Computed properties of La8As5P (I-4)

The starting structure is a guess, made by putting other elements into another crystal's structure, and relaxing or resizing it with learned potentials.

Our DFT code relaxed the cell in r2SCAN, with our DFT code's soft PAW datasets, plane waves to 500 eV, Gaussian smearing of 0.1 eV. A copy was also relaxed with PBEsol (our DFT code), the hybrid HSEsol+SOC (our DFT code) and the machine-learned potential MACE-MPA-0.

Computing times, on virtual CPUs of a shared AMD EPYC server
Method | k-points | One run
r2SCAN (our DFT code) | 5×5×5 | 2 min on 2 CPUs
r2SCAN (VASP) | 5×5×5 | not given
PBEsol (our DFT code) | 5×5×5 | 1.8 min on 1 CPU
TM (VASP) | 5×5×5 | not given
r2SCAN+SOC (our DFT code) | 5×5×5 | 2.4 min on 4 CPUs
HSEsol+SOC (our DFT code) | 5×5×5 | 9.1 min on 16 CPUs
HSE06 (our DFT code) | 5×5×5 | 1.7 min on 12 CPUs
MACE-MPA-0 | n/a | under 1 s on 1 CPU
One run is the wall time to compute the 14-atom cell from scratch, at fixed geometry with those k-points, plus any analysis of its bands, orbitals and charges, which differs between methods.

The formation energy's elemental references include orthorhombic P. HSEsol+SOC tends to make a metal's bands too wide and its moments too large, so a GGA is often nearer to measurement. HSEsol is HSE06's screened hybrid on PBEsol in place of PBE. The density of states is a broadened average over interpolated bands, and can be 20% or more from the value at the Fermi level itself.

The crystal is tetragonal (I-4). Its primitive cell in extended XYZ format, in Å:
14
Lattice="-4.5907 4.5907 4.6062 4.5907 -4.5907 4.6062 4.5907 4.5907 -4.6062" pbc="T T T"
P 4.591 0 2.303
As 0 0 0
As -1.13 2.283 3.452
As 2.307 3.46 1.154
As 5.721 2.307 -1.154
As 2.283 1.13 5.761
La -0.622 1.732 6.394
La 2.859 3.969 -1.788
La 5.213 2.859 1.788
La 1.732 0.622 2.818
La 3.976 -1.667 5.128
La 1.667 3.976 4.085
La 0.615 6.258 0.521
La 2.924 0.615 -0.521

Method | Formation energy (eV/atom) | Bulk modulus (GPa) | Density of states within 0.4 eV of E_F (states/eV per atom) | Shear modulus (GPa)
r2SCAN | −1.543 | n/a | 0.84 | n/a
PBEsol | −1.352 | 69 | 0.82 | 37
HSEsol+SOC | n/a | n/a | 0.72 | n/a
MACE-MPA-0 | −1.349 | 55 | n/a | 33

LDA in the program GPAW has no result, as it didn't converge within the allowed steps.

At 0 K, PBEsol finds no imaginary vibration at the zone centre.